Relaxed crystal structures

La2SnO5 (C2/c), relaxed in r2SCAN+rVV10:
{"group": "C2/c", "cell": {"a": 16.287, "b": 7.22, "c": 10.991, "beta": 121.43}, "sites": [["La", "8f", 0.0333, 0.2441, 0.4599], ["La", "8f", 0.1329, 0.1432, 0.8369], ["Sn", "8f", 0.1884, 0.3998, 0.3128], ["O", "8f", 0.0165, 0.0982, 0.8993], ["O", "8f", 0.0786, 0.5136, 0.1444], ["O", "8f", 0.1123, 0.1911, 0.3173], ["O", "8f", 0.191, 0.1573, 0.6723], ["O", "8f", 0.2078, 0.4335, 0.9654]]}

La2SiO5 (C2/c), relaxed in r2SCAN+rVV10:
{"group": "C2/c", "cell": {"a": 14.74, "b": 7, "c": 11.01, "beta": 121.37}, "sites": [["La", "8f", 0.0366, 0.2504, 0.4615], ["La", "8f", 0.1458, 0.1273, 0.8299], ["Si", "8f", 0.1785, 0.416, 0.3157], ["O", "8f", 0.0173, 0.0896, 0.8952], ["O", "8f", 0.0967, 0.5215, 0.1639], ["O", "8f", 0.1176, 0.2175, 0.3103], ["O", "8f", 0.2056, 0.124, 0.6609], ["O", "8f", 0.1883, 0.4496, 0.9439]]}
